Relaxed structures: P-3m1 HfSe2(0001) on Cmcm Al2TiO5(010)

6 cells of HfSe2(0001) on 2 of Al2TiO5(010), with [11-20] along [100]; the film is strained by −1.2% and −4.4% in the plane and +2.3% along its normal. The learned potential PET-MAD placed the film on the substrate, for up to three pairs of terminations. DFT then relaxed up to 6 Å on each side of the interface, with the rest of the substrate held and the rest of the film rigid, and the same atoms of each slab alone.

The interface (32 Al, 24 Hf, 80 O, 48 Se and 16 Ti atoms), relaxed in r2SCAN+rVV10:
200
Lattice="3.5901 0 0 0 19.2822 0 0 0 56" pbc="T T F"
O 3.589 0.972 6.746
O 3.586 3.851 6.742
O 3.589 10.613 6.746
O 3.586 13.492 6.742
Ti 3.589 2.413 7.767
Al 3.589 5.256 7.82
Al 0 9.207 7.823
Ti 3.589 12.054 7.767
Al 3.589 14.898 7.82
Al 0 18.848 7.823
O 1.794 5.519 8.013
O 1.795 8.951 8.017
O 1.794 15.16 8.013
O 1.795 18.592 8.017
O 3.589 7.234 8.468
O 3.589 16.875 8.468
O 1.794 2.412 8.704
O 1.794 12.053 8.704
O 3.589 0.617 9.329
O 3.589 4.205 9.326
Ti 1.794 7.231 9.287
O 3.589 10.258 9.329
O 3.589 13.846 9.326
Ti 1.794 16.872 9.287
Al 1.793 0.648 9.699
Al 1.793 4.171 9.699
Al 1.793 10.289 9.699
Al 1.793 13.812 9.699
O 1.794 5.931 10.56
O 1.793 8.529 10.562
O 1.794 15.572 10.56
O 1.793 18.17 10.562
O 1.794 1.138 11.434
O 1.794 3.681 11.433
O 1.794 10.779 11.434
O 1.794 13.322 11.433
Al 1.795 5.361 12.308
Al 1.795 9.101 12.308
Al 1.795 15.002 12.308
Al 1.795 18.742 12.308
Ti 1.795 2.41 12.724
O 0 5.46 12.745
O 0 9.002 12.745
Ti 1.795 12.051 12.724
O 0 15.1 12.745
O 0 18.643 12.745
O 1.795 7.231 13.186
O 1.795 16.872 13.186
O 0 2.41 13.474
O 0 12.051 13.474
O 1.795 0.639 13.915
O 1.795 4.182 13.915
Ti 0 7.231 13.936
O 1.795 10.28 13.915
O 1.795 13.823 13.915
Ti 0 16.872 13.936
Al 0 0.54 14.352
Al 0 4.28 14.352
Al 0 10.182 14.352
Al 0 13.921 14.352
O 0 5.948 15.247
O 0 8.514 15.247
O 0 15.589 15.247
O 0 18.155 15.247
O 0 1.127 16.077
O 0 3.693 16.077
O 0 10.768 16.077
O 0 13.334 16.077
Al 0 5.361 16.972
Al 0 9.101 16.972
Al 0 15.002 16.972
Al 0 18.742 16.972
Ti 0 2.41 17.387
O 1.795 5.46 17.408
O 1.795 9.002 17.408
Ti 0 12.051 17.387
O 1.795 15.1 17.408
O 1.795 18.643 17.408
O 0 7.231 17.85
O 0 16.872 17.85
O 1.795 2.41 18.137
O 1.795 12.051 18.137
O 0 0.639 18.579
O 0 4.182 18.579
Ti 1.795 7.231 18.6
O 0 10.28 18.579
O 0 13.823 18.579
Ti 1.795 16.872 18.6
Al 1.795 0.54 19.016
Al 1.795 4.28 19.016
Al 1.795 10.182 19.016
Al 1.795 13.921 19.016
O 1.795 5.955 19.896
O 1.795 8.506 19.897
O 1.795 15.597 19.896
O 1.795 18.146 19.896
O 1.795 1.115 20.762
O 1.796 3.703 20.765
O 1.796 10.757 20.767
O 1.796 13.345 20.764
Al 1.796 5.446 21.622
Al 1.795 9.017 21.625
Al 1.795 15.09 21.623
Al 1.796 18.651 21.622
O 0.001 5.41 22.009
O 0 9.051 22.016
O 0 15.07 22.005
O 0.001 18.674 22.001
Ti 1.796 2.408 22.05
Ti 1.796 12.053 22.053
O 1.796 7.23 22.574
O 1.795 16.872 22.591
O 0.001 2.399 22.856
O 0.001 12.063 22.858
O 1.795 0.684 23.301
O 1.796 4.116 23.324
O 1.796 10.344 23.329
O 1.796 13.777 23.304
Al 0 0.443 23.515
Al 0.001 4.372 23.539
Ti 0.001 7.23 23.494
Al 0.001 14.018 23.52
Ti 0 16.87 23.509
Al 0.001 10.088 23.55
O 0.001 5.823 24.557
O 0.001 8.631 24.564
O 0.001 15.451 24.568
O 0.001 18.293 24.562
Se 0.006 4 27.036
Se 1.801 7.285 26.976
Se 0.006 10.575 26.973
Se 1.801 0.811 27.115
Se 1.801 13.776 27.093
Se 0.006 16.917 27.224
Hf 1.801 9.411 28.544
Hf 0.006 6.206 28.56
Hf 1.801 2.969 28.685
Hf 0.006 12.651 28.674
Hf 1.801 15.852 28.79
Hf 0.006 19.041 28.758
Se 1.801 5.143 30.196
Se 0.006 8.341 30.15
Se 1.801 11.49 30.217
Se 0.006 1.925 30.309
Se 0.006 14.697 30.356
Se 1.801 17.986 30.377
Se 1.798 0.801 33.359
Se 0.003 4.014 33.359
Se 1.798 7.228 33.359
Se 0.003 10.442 33.359
Se 1.798 13.655 33.359
Se 0.003 16.869 33.359
Hf 1.8 2.93 34.959
Hf 0.005 6.144 34.959
Hf 1.8 9.357 34.959
Hf 0.005 12.571 34.959
Hf 1.8 15.785 34.959
Hf 0.005 18.999 34.959
Se 0.004 1.842 36.558
Se 1.799 5.056 36.558
Se 0.004 8.27 36.558
Se 1.799 11.484 36.558
Se 0.004 14.697 36.558
Se 1.799 17.911 36.558
Se 1.798 0.801 39.692
Se 0.003 4.014 39.692
Se 1.798 7.228 39.692
Se 0.003 10.442 39.692
Se 1.798 13.655 39.692
Se 0.003 16.869 39.692
Hf 1.8 2.93 41.292
Hf 0.005 6.144 41.292
Hf 1.8 9.357 41.292
Hf 0.005 12.571 41.292
Hf 1.8 15.785 41.292
Hf 0.005 18.999 41.292
Se 0.004 1.842 42.891
Se 1.799 5.056 42.891
Se 0.004 8.27 42.891
Se 1.799 11.484 42.891
Se 0.004 14.697 42.891
Se 1.799 17.911 42.891
Se 1.792 0.761 46.058
Se 3.587 3.974 46.058
Se 1.792 7.188 46.058
Se 3.587 10.402 46.058
Se 1.792 13.616 46.058
Se 3.587 16.829 46.058
Hf 1.791 2.881 47.656
Hf 3.586 6.095 47.656
Hf 1.791 9.309 47.656
Hf 3.586 12.523 47.656
Hf 1.791 15.736 47.656
Hf 3.586 18.95 47.656
Se 3.588 1.795 49.253
Se 1.793 5.009 49.253
Se 3.588 8.222 49.253
Se 1.793 11.436 49.253
Se 3.588 14.65 49.253
Se 1.793 17.863 49.253

The strained slab of P-3m1 HfSe2(0001) alone (24 Hf and 48 Se atoms), relaxed in r2SCAN+rVV10:
72
Lattice="3.5901 0 0 0 19.2822 0 0 0 35.84" pbc="T T F"
Se 1.797 0.858 6.81
Se 0.002 4.072 6.813
Se 1.797 7.284 6.817
Se 0.002 10.495 6.817
Se 1.797 13.709 6.813
Se 0.002 16.925 6.81
Hf 1.797 2.981 8.415
Hf 0.002 6.194 8.419
Hf 1.797 9.408 8.42
Hf 0.002 12.622 8.417
Hf 1.797 15.836 8.413
Hf 0.002 19.05 8.412
Se 0.002 1.893 10.016
Se 1.797 5.106 10.02
Se 0.002 8.32 10.022
Se 1.797 11.536 10.02
Se 0.002 14.75 10.016
Se 1.797 17.963 10.014
Se 1.796 0.792 13.162
Se 0.001 4.005 13.162
Se 1.796 7.219 13.162
Se 0.001 10.433 13.162
Se 1.796 13.647 13.162
Se 0.001 16.86 13.162
Hf 1.798 2.921 14.762
Hf 0.003 6.135 14.762
Hf 1.798 9.349 14.762
Hf 0.003 12.562 14.762
Hf 1.798 15.776 14.762
Hf 0.003 18.99 14.762
Se 0.002 1.834 16.361
Se 1.797 5.047 16.361
Se 0.002 8.261 16.361
Se 1.797 11.475 16.361
Se 0.002 14.688 16.361
Se 1.797 17.902 16.361
Se 1.796 0.792 19.495
Se 0.001 4.005 19.495
Se 1.796 7.219 19.495
Se 0.001 10.433 19.495
Se 1.796 13.647 19.495
Se 0.001 16.86 19.495
Hf 1.798 2.921 21.095
Hf 0.003 6.135 21.095
Hf 1.798 9.349 21.095
Hf 0.003 12.562 21.095
Hf 1.798 15.776 21.095
Hf 0.003 18.99 21.095
Se 0.002 1.834 22.694
Se 1.797 5.047 22.694
Se 0.002 8.261 22.694
Se 1.797 11.475 22.694
Se 0.002 14.688 22.694
Se 1.797 17.902 22.694
Se 1.79 0.752 25.861
Se 3.585 3.966 25.861
Se 1.79 7.179 25.861
Se 3.585 10.393 25.861
Se 1.79 13.607 25.861
Se 3.585 16.82 25.861
Hf 1.789 2.873 27.459
Hf 3.584 6.086 27.459
Hf 1.789 9.3 27.459
Hf 3.584 12.514 27.459
Hf 1.789 15.727 27.459
Hf 3.584 18.941 27.459
Se 3.586 1.786 29.056
Se 1.791 5 29.056
Se 3.586 8.213 29.056
Se 1.791 11.427 29.056
Se 3.586 14.641 29.056
Se 1.791 17.855 29.056
